Relaxed structures from a DFT study of the ligand transfer F* + SiHCl(CH3)2 → Cl* + SiHF(CH3)2, which hands Cl to a top In atom (originally bonded to 6 F) on InF3(01-12)

They can include metastable forms and reference structures, such as a clean host or a free molecule. Learned potentials proposed many of the starting structures, and made any amorphous part.

A slab (C2ClF72H7In24Si), relaxed in r2SCAN+rVV10 with the first 24 atoms held:
107
Lattice="11.4597 0 0 5.7299 10.2496 0 0 0 27.5" pbc="T T F"
F 4.925 1.24 6.003
F 10.655 1.24 6.003
F 7.801 6.435 6
F 13.531 6.436 6
F 10.554 8.828 6.565
F 16.284 8.828 6.565
F 7.689 9.105 6.56
F 13.419 9.105 6.56
F 5.389 3.709 6.727
F 11.118 3.709 6.727
F 2.524 3.971 6.723
F 8.254 3.971 6.723
In 0.406 0.037 7.272
In 6.136 0.037 7.272
F 1.966 1.437 7.312
F 7.696 1.437 7.312
In 3.796 2.465 7.317
In 9.526 2.465 7.317
In 6.662 5.218 7.319
In 12.392 5.218 7.319
F 4.825 6.239 7.313
F 10.555 6.239 7.314
In 9 7.645 7.278
In 14.73 7.645 7.277
F 4.733 0.996 8.483
F 10.458 0.992 8.482
F 7.551 6.723 8.463
F 13.291 6.714 8.463
F 9.63 8.374 9.122
F 15.348 8.351 9.142
F 6.778 9.585 9.12
F 12.5 9.573 9.121
F 3.718 3.338 9.201
F 9.452 3.339 9.199
F 6.616 4.297 9.181
F 12.346 4.311 9.192
F 5.836 6.768 10.544
F 11.577 6.775 10.524
F 3.015 0.875 10.62
F 8.732 0.878 10.601
F 8.8 5.908 10.593
F 14.515 5.925 10.646
F 5.951 1.763 10.717
F 11.694 1.768 10.706
In 4.092 2.574 11.112
In 9.827 2.562 11.105
In 6.951 5.107 11.078
In 12.668 5.112 11.102
In 9.79 7.651 11.085
In 15.523 7.661 11.128
In 6.945 10.238 11.097
In 12.669 10.235 11.093
F 7.928 8.458 11.478
F 13.67 8.486 11.545
F 5.105 4.309 11.588
F 10.826 4.302 11.592
F 10.868 9.35 11.573
F 16.594 9.376 11.562
F 2.316 3.461 11.682
F 8.049 3.453 11.672
F 7.293 5.887 12.984
F 12.967 5.892 13.024
F 10.153 6.858 12.986
F 1.384 0.634 13.077
F 7.115 0.647 13.066
F 9.988 1.833 13.062
F 4.227 1.852 13.08
F 4.395 6.945 13.057
F 6.332 3.439 13.731
F 12.077 3.456 13.749
F 9.158 9.209 13.71
F 14.978 9.29 13.807
In 7.248 4.951 14.835
F 11.886 8.77 14.81
In 10.621 2.53 14.918
In 4.873 2.557 14.927
F 9.094 3.968 14.856
In 12.939 4.98 14.889
In 10.08 7.726 14.868
F 6.241 8.716 14.859
In 7.75 10.156 14.918
In 13.446 10.181 14.914
F 3.323 3.961 14.962
In 4.358 7.768 14.99
F 5.605 6.126 15.36
F 11.354 6.232 15.497
F 8.488 6.482 15.461
F 14.209 6.49 15.481
F 11.909 1.059 15.648
F 3.32 1.365 15.642
F 9.041 1.392 15.635
F 6.156 1.087 15.65
F 6.112 3.747 16.202
F 11.803 3.753 16.205
F 8.95 8.94 16.199
F 14.49 8.961 16.237
H 5.018 7.878 17.027
H 4.048 5.032 17.443
H 7.002 5.471 17.83
H 7.623 7.133 17.954
H 14.342 6.131 18.217
C 3.883 5.705 18.287
Si 5.171 7.028 18.266
C 6.914 6.417 18.37
H 3.954 5.129 19.212
H 7.179 6.23 19.413
Cl 4.817 8.393 19.765

A slab (C2ClF72H7In24Si), relaxed in r2SCAN+rVV10 with the first 24 atoms held:
107
Lattice="11.4597 0 0 5.7299 10.2496 0 0 0 27.5" pbc="T T F"
F 4.925 1.24 6.003
F 10.655 1.24 6.003
F 7.801 6.435 6
F 13.531 6.436 6
F 10.554 8.828 6.565
F 16.284 8.828 6.565
F 7.689 9.105 6.56
F 13.419 9.105 6.56
F 5.389 3.709 6.727
F 11.118 3.709 6.727
F 2.524 3.971 6.723
F 8.254 3.971 6.723
In 0.406 0.037 7.272
In 6.136 0.037 7.272
F 1.966 1.437 7.312
F 7.696 1.437 7.312
In 3.796 2.465 7.317
In 9.526 2.465 7.317
In 6.662 5.218 7.319
In 12.392 5.218 7.319
F 4.825 6.239 7.313
F 10.555 6.239 7.314
In 9 7.645 7.278
In 14.73 7.645 7.277
F 4.733 0.996 8.483
F 10.457 0.992 8.482
F 7.551 6.723 8.462
F 13.288 6.717 8.462
F 9.629 8.373 9.123
F 15.352 8.354 9.139
F 6.774 9.582 9.12
F 12.502 9.573 9.119
F 3.72 3.339 9.201
F 9.451 3.338 9.199
F 6.616 4.301 9.184
F 12.35 4.312 9.192
F 5.84 6.767 10.549
F 11.578 6.774 10.528
F 3.014 0.875 10.608
F 8.736 0.876 10.608
F 8.795 5.909 10.599
F 14.517 5.923 10.638
F 5.953 1.763 10.715
F 11.694 1.767 10.704
In 4.091 2.57 11.112
In 9.829 2.562 11.106
In 6.949 5.103 11.085
In 12.671 5.112 11.103
In 9.79 7.65 11.086
In 15.524 7.66 11.121
In 6.946 10.238 11.097
In 12.669 10.235 11.092
F 7.931 8.462 11.486
F 13.669 8.483 11.537
F 5.104 4.303 11.594
F 10.827 4.304 11.585
F 10.87 9.348 11.57
F 16.598 9.37 11.569
F 8.05 3.45 11.675
F 2.318 3.461 11.686
F 7.292 5.876 12.995
F 12.976 5.9 13.025
F 4.376 6.921 13.045
F 10.152 6.852 12.986
F 7.107 0.637 13.069
F 1.41 0.664 13.062
F 4.237 1.838 13.073
F 9.988 1.831 13.064
F 6.339 3.428 13.737
F 12.06 3.471 13.744
F 9.182 9.214 13.708
F 14.959 9.273 13.796
F 6.253 8.705 14.708
In 7.243 4.941 14.848
F 11.888 8.758 14.837
In 4.87 2.547 14.923
In 10.624 2.526 14.921
F 3.317 3.945 14.925
F 9.09 3.957 14.882
In 12.948 4.981 14.886
In 10.077 7.718 14.868
In 7.748 10.148 14.898
In 13.443 10.174 14.916
In 4.368 7.761 14.963
F 5.606 6.128 15.366
F 11.356 6.223 15.495
F 8.492 6.466 15.474
F 14.24 6.463 15.52
F 11.893 1.028 15.636
F 3.316 1.354 15.635
F 9.045 1.379 15.634
F 6.156 1.08 15.655
F 6.097 3.739 16.205
F 11.825 3.737 16.203
F 8.924 8.924 16.189
F 14.5 8.949 16.232
H 5.238 8.082 16.864
H 7.634 6.758 17.834
H 6.44 5.439 17.923
H 14.885 6.145 18.234
Si 5.377 7.607 18.286
C 6.759 6.385 18.369
H 14.438 7.771 18.763
C 15.193 6.99 18.855
Cl 5.899 9.338 19.265
H 7.04 6.199 19.407
H 3.78 6.659 19.894

A slab (C2ClF72H7In24Si), relaxed in r2SCAN+rVV10 with the first 24 atoms held:
107
Lattice="11.4597 0 0 5.7299 10.2496 0 0 0 27.5" pbc="T T F"
F 4.925 1.24 6.003
F 10.655 1.24 6.003
F 7.801 6.435 6
F 13.531 6.436 6
F 10.554 8.828 6.565
F 16.284 8.828 6.565
F 7.689 9.105 6.56
F 13.419 9.105 6.56
F 5.389 3.709 6.727
F 11.118 3.709 6.727
F 2.524 3.971 6.723
F 8.254 3.971 6.723
In 0.406 0.037 7.272
In 6.136 0.037 7.272
F 1.966 1.437 7.312
F 7.696 1.437 7.312
In 3.796 2.465 7.317
In 9.526 2.465 7.317
In 6.662 5.218 7.319
In 12.392 5.218 7.319
F 4.825 6.239 7.313
F 10.555 6.239 7.314
In 9 7.645 7.278
In 14.73 7.645 7.277
F 4.727 0.993 8.483
F 10.468 1.008 8.488
F 7.556 6.722 8.463
F 13.292 6.715 8.463
F 9.642 8.371 9.119
F 15.351 8.37 9.128
F 6.767 9.61 9.138
F 12.488 9.568 9.123
F 3.713 3.332 9.203
F 9.438 3.34 9.195
F 6.612 4.302 9.185
F 12.357 4.297 9.185
F 5.827 6.748 10.516
F 11.579 6.757 10.509
F 3.012 0.857 10.639
F 8.728 0.856 10.601
F 8.789 5.894 10.606
F 14.516 5.901 10.622
F 5.952 1.748 10.708
F 11.687 1.743 10.76
In 9.813 2.55 11.091
In 4.091 2.558 11.106
In 6.94 5.101 11.094
In 12.668 5.094 11.099
In 9.795 7.633 11.074
In 15.515 7.643 11.092
In 6.95 10.216 11.144
In 12.661 10.22 11.099
F 10.813 4.298 11.548
F 7.925 8.42 11.451
F 13.659 8.456 11.507
F 5.096 4.293 11.592
F 10.866 9.328 11.601
F 16.596 9.335 11.582
F 2.318 3.447 11.694
F 8.038 3.444 11.668
F 7.246 5.896 13.009
F 13.005 5.902 13.007
F 10.185 6.836 12.969
F 4.426 6.882 13.01
F 1.392 0.529 13.143
F 7.114 0.632 13.072
F 4.271 1.818 13.06
F 9.932 1.842 13.059
F 6.34 3.471 13.742
F 12.005 3.516 13.705
F 9.057 9.134 13.744
F 14.922 9.232 13.739
In 10.111 7.707 14.846
F 11.957 8.721 14.809
In 4.888 2.539 14.904
In 10.573 2.574 14.893
F 3.329 3.948 14.875
F 9.05 4 14.91
In 7.2 4.994 14.882
In 12.952 4.969 14.862
In 4.334 7.727 14.905
In 13.471 10.163 14.916
F 6.182 8.701 15.046
In 7.728 10.104 15.059
F 11.841 1.09 15.529
F 5.573 6.178 15.48
F 11.352 6.192 15.478
F 8.459 6.521 15.456
F 14.208 6.476 15.497
F 6.157 1.054 15.64
F 3.313 1.374 15.613
F 9.007 1.404 15.632
F 6.076 3.739 16.205
F 11.834 3.733 16.185
F 9.14 8.944 16.215
F 14.652 8.955 16.21
H 2.571 3.062 17.32
Cl 1.536 0.092 18.07
H 4.375 0.61 18.053
C 2.935 2.962 18.343
H 3.87 3.522 18.439
Si 3.203 1.174 18.755
H 2.194 3.413 19.006
C 3.302 0.864 20.582
H 9.148 10.051 20.797
H 4.162 1.391 21.004
H 2.404 1.221 21.089
